Relaxed surfaces of SiFe3Rh4 (R-3m)

Miller indices refer to the conventional cell with roughly a = 4.2 Å, c = 20.6 Å. A slab's termination, or an adsorbate's site, needn't be the most stable one. Unless it was free, the lattice is the bulk crystal's, which may come from another functional.

A (11-20) slab (15 Fe, 20 Rh and 5 Si atoms, net moment 63.8 μB), relaxed in r2SCAN:
40
Lattice="7.2506 0 0 2.4169 6.9227 0 0 0 22.7123" pbc="T T F"
Fe 2.439 1.76 7.048
Fe 4.834 3.461 7.04
Fe 7.229 5.163 7.048
Si 0 0 7.24
Rh 7.259 2.515 7.242
Rh 2.409 4.408 7.242
Rh 4.848 0.81 7.328
Rh 4.82 6.112 7.328
Si 3.625 0 9.25
Rh 3.624 2.539 9.233
Fe 1.208 3.461 9.186
Rh 6.043 4.383 9.233
Rh 1.219 0.821 9.329
Fe 6.061 1.789 9.254
Fe 3.607 5.134 9.254
Rh 8.448 6.102 9.329
Si 0 0 11.356
Rh 4.827 0.806 11.356
Fe 2.452 1.798 11.356
Rh 7.267 2.549 11.356
Fe 4.834 3.461 11.356
Rh 2.4 4.374 11.356
Fe 7.216 5.124 11.356
Rh 4.841 6.117 11.356
Rh 1.219 0.821 13.383
Rh 8.448 6.102 13.383
Si 3.625 0 13.463
Fe 6.061 1.789 13.458
Rh 3.624 2.539 13.479
Fe 1.208 3.461 13.526
Rh 6.043 4.383 13.479
Fe 3.607 5.134 13.458
Rh 4.848 0.81 15.385
Rh 4.82 6.112 15.385
Si 0 0 15.472
Rh 7.259 2.515 15.47
Rh 2.409 4.408 15.47
Fe 2.439 1.76 15.664
Fe 4.834 3.461 15.672
Fe 7.229 5.163 15.664

A (01-18) slab (15 Fe, 20 Rh and 5 Si atoms, net moment 64.4 μB), relaxed in r2SCAN:
40
Lattice="4.1861 0 0 0 11.8905 0 0 0 23.047" pbc="T T F"
Fe 2.093 0.073 7.224
Fe 2.093 3.069 7.178
Fe 2.093 6.011 7.186
Si 2.093 8.93 7.344
Rh 0 1.547 7.399
Rh 0 10.365 7.418
Rh 0 4.585 7.476
Rh 0 7.528 7.479
Fe 0 0.068 9.358
Rh 2.093 1.592 9.445
Fe 0 3.023 9.361
Si 0 6.005 9.388
Rh 2.093 7.411 9.411
Rh 2.093 10.453 9.414
Rh 2.093 4.533 9.466
Fe 0 8.995 9.5
Fe 2.093 0.092 11.478
Si 2.093 3.048 11.524
Rh 0 4.486 11.49
Rh 0 7.395 11.455
Fe 2.093 8.993 11.524
Rh 0 1.609 11.557
Fe 2.093 6.004 11.569
Rh 0 10.592 11.593
Fe 0 8.991 13.547
Rh 2.093 1.563 13.581
Rh 2.093 4.504 13.602
Rh 2.093 7.534 13.633
Rh 2.093 10.576 13.636
Si 0 0.09 13.659
Fe 0 3.073 13.686
Fe 0 6.028 13.689
Rh 0 1.511 15.571
Rh 0 4.549 15.648
Rh 0 7.622 15.629
Rh 0 10.458 15.568
Si 2.093 9.056 15.703
Fe 2.093 6.023 15.823
Fe 2.093 0.085 15.861
Fe 2.093 3.026 15.869

A (0001) slab (6 Fe, 8 Rh and 2 Si atoms, net moment 25.9 μB), relaxed in r2SCAN with the first 6 atoms held:
16
Lattice="4.1861 0 0 -2.0931 3.6253 0 0 0 27.1491" pbc="T T F"
Fe 0 2.417 11.413
Rh 0 0 12.441
Fe 2.093 1.208 13.056
Rh 0 2.417 14.093
Si 0 0 14.874
Rh 2.093 1.208 15.655
Rh 0 0 7.364
Si 2.093 1.208 7.95
Rh 0 2.417 8.813
Fe 0 0 9.76
Rh 2.093 1.208 10.495
Fe 0 2.417 16.628
Rh 0 0 17.359
Fe 2.093 1.208 18.55
Rh 0 2.417 19.074
Fe 0 0 19.865

A (01-15) slab (24 Fe, 32 Rh and 8 Si atoms, net moment 103.2 μB), relaxed in r2SCAN:
64
Lattice="4.1861 0 0 0 18.3773 0 0 0 25.2651" pbc="T T F"
Fe 0 7.684 7.231
Rh 0 15.534 7.648
Rh 2.093 6.322 7.651
Fe 0 4.824 7.822
Fe 2.093 14.113 7.855
Rh 0 12.547 8.335
Rh 2.093 3.41 8.384
Si 0 2.027 8.628
Si 2.093 11.217 8.588
Fe 2.093 8.417 8.931
Rh 0 9.799 8.986
Fe 0 17.629 8.963
Rh 2.093 0.685 9.069
Rh 2.093 16.204 9.55
Rh 0 6.944 9.603
Fe 0 14.68 9.817
Fe 2.093 5.449 9.894
Rh 2.093 13.191 10.234
Rh 0 3.991 10.295
Fe 2.093 2.577 10.715
Fe 0 11.769 10.654
Rh 2.093 10.229 10.914
Rh 0 1.053 10.989
Si 0 8.825 11.224
Si 2.093 18.026 11.253
Rh 2.093 7.457 11.621
Rh 0 16.661 11.623
Fe 2.093 15.176 11.84
Fe 0 5.955 11.93
Rh 0 13.817 12.281
Rh 2.093 4.624 12.354
Fe 2.093 12.253 12.597
Fe 0 3.047 12.668
Rh 0 10.675 12.912
Rh 2.093 1.483 12.985
Fe 2.093 9.345 13.336
Fe 0 0.123 13.425
Rh 0 7.842 13.644
Rh 2.093 17.016 13.642
Si 2.093 6.475 14.041
Si 0 15.651 14.012
Rh 2.093 14.247 14.276
Rh 0 5.071 14.351
Fe 2.093 3.531 14.611
Fe 0 12.723 14.55
Rh 0 2.109 15.032
Rh 2.093 11.309 14.97
Fe 2.093 0.62 15.448
Fe 0 9.85 15.371
Rh 2.093 8.356 15.663
Rh 0 17.473 15.715
Rh 0 14.614 16.197
Rh 2.093 5.501 16.279
Fe 0 6.882 16.334
Fe 2.093 16.048 16.302
Si 2.093 13.272 16.637
Si 0 4.082 16.677
Rh 2.093 2.753 16.93
Rh 0 11.889 16.881
Fe 0 1.187 17.41
Fe 2.093 10.475 17.443
Rh 0 8.978 17.614
Rh 2.093 18.143 17.617
Fe 2.093 7.616 18.034
